Relaxed structures from a DFT study of cyclo[CCCH(O)CHCHCH] adsorbed on Ru(10-11)

They can include metastable forms and reference structures, such as a clean host or a free molecule. Learned potentials proposed many of the starting structures, and made any amorphous part.

A slab (C6H4ORu56), relaxed in rev-vdW-DF2 with the first 28 atoms held:
67
Lattice="9.7555 0 0 -4.8777 9.4871 0 0 0 22.5" pbc="T T F"
Ru 3.493 0 6
Ru 8.371 1.355 6
Ru 3.493 2.711 6
Ru -1.385 4.066 6
Ru 3.493 5.421 6
Ru -1.385 6.777 6
Ru 3.493 8.132 6
Ru 0.866 0 6.343
Ru 5.743 1.355 6.343
Ru 0.866 2.711 6.343
Ru 5.744 4.066 6.343
Ru 0.866 5.421 6.343
Ru 5.744 6.777 6.343
Ru 0.866 8.132 6.343
Ru 7.241 0 8.058
Ru 2.363 1.355 8.058
Ru 7.241 2.711 8.058
Ru 2.363 4.066 8.058
Ru -2.515 5.421 8.058
Ru 2.363 6.777 8.058
Ru -2.515 8.132 8.058
Ru 4.614 0 8.401
Ru -0.264 1.355 8.401
Ru 4.614 2.711 8.401
Ru -0.264 4.066 8.401
Ru 4.614 5.421 8.401
Ru -0.264 6.777 8.401
Ru 4.614 8.132 8.401
Ru 6.127 1.324 10.139
Ru 1.214 2.731 10.112
Ru 6.102 6.789 10.148
Ru 1.223 8.129 10.134
Ru 1.204 0.014 10.154
Ru 6.122 4.116 10.158
Ru 1.212 5.419 10.158
Ru 3.462 4.085 10.436
Ru 8.334 0.005 10.487
Ru 3.462 1.335 10.462
Ru 8.347 2.732 10.493
Ru -1.414 5.425 10.521
Ru 3.474 6.789 10.492
Ru -1.409 8.141 10.503
Ru 4.993 2.718 11.968
Ru 0.16 1.389 12.142
Ru 4.965 5.449 12.135
Ru 4.989 8.158 12.147
Ru 4.965 0.049 12.244
Ru 0.202 4.045 12.157
Ru 0.165 6.76 12.161
Ru -2.526 6.817 12.428
Ru 2.327 8.138 12.416
Ru -2.564 9.484 12.43
Ru 7.288 1.36 12.497
Ru 2.399 2.679 12.562
Ru 7.198 4.103 12.56
Ru 2.37 5.423 12.573
C 4.955 1.485 13.799
C 4.102 2.638 13.829
O 4.028 5.106 13.928
C 6.299 1.516 14.408
C 6.099 4.013 14.53
C 4.559 3.906 14.558
C 6.882 2.82 14.655
H 6.65 0.66 14.993
H 6.474 4.892 15.067
H 7.845 2.867 15.168
H 4.195 3.934 15.606

A slab (C6H4ORu56), relaxed in rev-vdW-DF2 with the first 28 atoms held:
67
Lattice="9.7555 0 0 -4.8777 9.4871 0 0 0 22.5" pbc="T T F"
Ru 3.493 0 6
Ru 8.371 1.355 6
Ru 3.493 2.711 6
Ru -1.385 4.066 6
Ru 3.493 5.421 6
Ru -1.385 6.777 6
Ru 3.493 8.132 6
Ru 0.866 0 6.343
Ru 5.743 1.355 6.343
Ru 0.866 2.711 6.343
Ru 5.744 4.066 6.343
Ru 0.866 5.421 6.343
Ru 5.744 6.777 6.343
Ru 0.866 8.132 6.343
Ru 7.241 0 8.058
Ru 2.363 1.355 8.058
Ru 7.241 2.711 8.058
Ru 2.363 4.066 8.058
Ru -2.515 5.421 8.058
Ru 2.363 6.777 8.058
Ru -2.515 8.132 8.058
Ru 4.614 0 8.401
Ru -0.264 1.355 8.401
Ru 4.614 2.711 8.401
Ru -0.264 4.066 8.401
Ru 4.614 5.421 8.401
Ru -0.264 6.777 8.401
Ru 4.614 8.132 8.401
Ru 6.111 1.362 10.148
Ru 1.234 2.71 10.132
Ru 1.256 5.398 10.141
Ru 6.099 6.792 10.131
Ru -3.667 9.483 10.146
Ru 6.083 4.076 10.155
Ru 1.253 8.18 10.155
Ru 8.361 0.023 10.483
Ru 3.467 1.351 10.496
Ru 8.345 2.734 10.508
Ru 3.479 4.046 10.457
Ru -1.415 5.404 10.468
Ru 3.48 6.792 10.489
Ru -1.42 8.149 10.457
Ru 0.132 6.809 11.977
Ru 4.981 0.04 12.147
Ru 0.175 1.335 12.145
Ru 5.005 2.733 12.139
Ru 4.991 5.436 12.133
Ru 5.043 8.133 12.136
Ru 0.084 4.069 12.21
Ru 7.237 1.366 12.431
Ru 2.343 2.736 12.415
Ru 7.195 4.048 12.454
Ru 2.353 5.421 12.5
Ru 2.385 0.012 12.558
Ru -2.487 6.73 12.58
Ru 2.304 8.141 12.557
C 0.885 5.957 13.855
C 0.744 7.374 13.88
O -0.842 9.266 13.946
C -0.19 5.021 14.197
C -1.52 5.644 14.422
C -1.662 7.072 14.54
C -0.456 8.011 14.582
H 0.034 4.153 14.83
H -2.263 5.027 14.945
H -2.509 7.433 15.138
H -0.217 8.283 15.63

A slab (C6H4ORu56), relaxed in rev-vdW-DF2 with the first 28 atoms held:
67
Lattice="9.7555 0 0 -4.8777 9.4871 0 0 0 22.5" pbc="T T F"
Ru 3.493 0 6
Ru 8.371 1.355 6
Ru 3.493 2.711 6
Ru -1.385 4.066 6
Ru 3.493 5.421 6
Ru -1.385 6.777 6
Ru 3.493 8.132 6
Ru 0.866 0 6.343
Ru 5.743 1.355 6.343
Ru 0.866 2.711 6.343
Ru 5.744 4.066 6.343
Ru 0.866 5.421 6.343
Ru 5.744 6.777 6.343
Ru 0.866 8.132 6.343
Ru 7.241 0 8.058
Ru 2.363 1.355 8.058
Ru 7.241 2.711 8.058
Ru 2.363 4.066 8.058
Ru -2.515 5.421 8.058
Ru 2.363 6.777 8.058
Ru -2.515 8.132 8.058
Ru 4.614 0 8.401
Ru -0.264 1.355 8.401
Ru 4.614 2.711 8.401
Ru -0.264 4.066 8.401
Ru 4.614 5.421 8.401
Ru -0.264 6.777 8.401
Ru 4.614 8.132 8.401
Ru 1.25 0.022 10.099
Ru 6.091 1.353 10.147
Ru 1.213 2.725 10.146
Ru 1.226 8.13 10.148
Ru 6.107 4.078 10.157
Ru 1.221 5.436 10.158
Ru 6.116 6.788 10.187
Ru 3.471 1.367 10.483
Ru 8.345 2.711 10.481
Ru 3.481 4.074 10.476
Ru -1.406 5.431 10.49
Ru 3.483 6.772 10.504
Ru -1.404 8.136 10.476
Ru 3.48 9.48 10.468
Ru 0.119 1.366 12.132
Ru 5.009 2.679 12.124
Ru 0.129 4.078 12.139
Ru 0.112 6.783 12.141
Ru 0.122 9.483 12.139
Ru 5 5.358 12.188
Ru 5.031 8.163 12.17
Ru 2.336 0.03 12.409
Ru 7.218 1.355 12.418
Ru 2.33 2.689 12.413
Ru 7.271 3.998 12.439
Ru -2.452 6.757 12.542
Ru 2.326 8.241 12.514
Ru 2.372 5.367 12.553
C 4.471 7.099 13.74
C 3.06 6.968 13.911
C 4.882 4.927 14.344
O -3.005 6.51 14.403
C 3.441 4.718 14.584
C 2.543 5.834 14.643
H 5.531 4.119 14.713
C 5.387 6.353 14.693
H 3.12 3.753 14.993
H 1.588 5.806 15.169
H 5.226 6.615 15.761

A slab (C6H4ORu56), relaxed in rev-vdW-DF2 with the first 28 atoms held:
67
Lattice="9.7555 0 0 -4.8777 9.4871 0 0 0 22.5" pbc="T T F"
Ru 3.493 0 6
Ru 8.371 1.355 6
Ru 3.493 2.711 6
Ru -1.385 4.066 6
Ru 3.493 5.421 6
Ru -1.385 6.777 6
Ru 3.493 8.132 6
Ru 0.866 0 6.343
Ru 5.743 1.355 6.343
Ru 0.866 2.711 6.343
Ru 5.744 4.066 6.343
Ru 0.866 5.421 6.343
Ru 5.744 6.777 6.343
Ru 0.866 8.132 6.343
Ru 7.241 0 8.058
Ru 2.363 1.355 8.058
Ru 7.241 2.711 8.058
Ru 2.363 4.066 8.058
Ru -2.515 5.421 8.058
Ru 2.363 6.777 8.058
Ru -2.515 8.132 8.058
Ru 4.614 0 8.401
Ru -0.264 1.355 8.401
Ru 4.614 2.711 8.401
Ru -0.264 4.066 8.401
Ru 4.614 5.421 8.401
Ru -0.264 6.777 8.401
Ru 4.614 8.132 8.401
Ru 6.083 1.363 10.146
Ru 6.105 4.064 10.15
Ru 1.24 5.445 10.142
Ru 1.235 8.142 10.126
Ru 1.22 0.004 10.155
Ru 1.24 2.702 10.157
Ru 6.119 6.783 10.164
Ru 3.493 6.824 10.423
Ru 8.354 0.017 10.491
Ru 3.468 1.345 10.492
Ru -1.4 2.727 10.487
Ru 3.463 4.06 10.475
Ru -1.393 5.437 10.483
Ru -1.401 8.111 10.519
Ru 5.008 0.003 12.148
Ru 4.988 2.701 12.136
Ru 0.104 4.108 12.102
Ru 4.982 5.437 12.114
Ru 4.996 8.123 12.138
Ru 0.122 1.339 12.15
Ru 0.139 6.77 12.235
Ru 7.213 1.355 12.418
Ru 2.455 5.418 12.447
Ru 2.353 8.142 12.415
Ru -2.544 9.457 12.43
Ru 2.329 2.688 12.527
Ru 7.19 3.99 12.488
Ru -2.538 6.822 12.529
C 0.103 5.422 13.817
C 1.301 4.676 13.908
O -2.292 5.336 14.023
C 1.404 3.405 14.58
C -1.034 5.174 14.757
H 2.361 3.071 15.009
C 0.174 2.99 15.255
C -0.935 3.775 15.332
H -1.08 5.93 15.567
H 0.162 2.01 15.739
H 7.938 3.421 15.873

A slab (C6H4ORu56), relaxed in rev-vdW-DF2 with the first 28 atoms held:
67
Lattice="9.7555 0 0 -4.8777 9.4871 0 0 0 22.5" pbc="T T F"
Ru 3.493 0 6
Ru 8.371 1.355 6
Ru 3.493 2.711 6
Ru -1.385 4.066 6
Ru 3.493 5.421 6
Ru -1.385 6.777 6
Ru 3.493 8.132 6
Ru 0.866 0 6.343
Ru 5.743 1.355 6.343
Ru 0.866 2.711 6.343
Ru 5.744 4.066 6.343
Ru 0.866 5.421 6.343
Ru 5.744 6.777 6.343
Ru 0.866 8.132 6.343
Ru 7.241 0 8.058
Ru 2.363 1.355 8.058
Ru 7.241 2.711 8.058
Ru 2.363 4.066 8.058
Ru -2.515 5.421 8.058
Ru 2.363 6.777 8.058
Ru -2.515 8.132 8.058
Ru 4.614 0 8.401
Ru -0.264 1.355 8.401
Ru 4.614 2.711 8.401
Ru -0.264 4.066 8.401
Ru 4.614 5.421 8.401
Ru -0.264 6.777 8.401
Ru 4.614 8.132 8.401
Ru 1.237 0.001 10.149
Ru 6.09 1.369 10.128
Ru 6.068 4.072 10.052
Ru 1.241 2.698 10.151
Ru 1.22 5.455 10.152
Ru 6.102 6.778 10.157
Ru 1.222 8.148 10.153
Ru 8.348 0.024 10.514
Ru 3.483 1.338 10.463
Ru 8.353 2.702 10.473
Ru 3.456 4.072 10.48
Ru -1.415 5.429 10.476
Ru 3.465 6.797 10.49
Ru -1.394 8.123 10.523
Ru 4.988 2.69 12.127
Ru 0.194 4.083 12.099
Ru 4.998 5.429 12.142
Ru 5.056 0.041 12.155
Ru 0.155 1.36 12.182
Ru 0.105 6.791 12.203
Ru 5.061 8.108 12.153
Ru 7.06 4.073 12.434
Ru 2.357 8.142 12.425
Ru -2.498 9.462 12.434
Ru 2.42 2.697 12.515
Ru 2.38 5.476 12.456
Ru 7.31 1.377 12.573
Ru -2.496 6.754 12.558
C -1.246 3.805 13.725
C -0.939 2.408 13.764
O -0.818 6.205 13.969
C 0.94 4.437 14.13
C 0.336 1.98 14.32
C 1.367 3.033 14.418
C -0.512 4.88 14.49
H 1.705 5.195 14.472
H 0.441 1.068 14.912
H 2.158 2.89 15.17
H -0.721 4.919 15.579
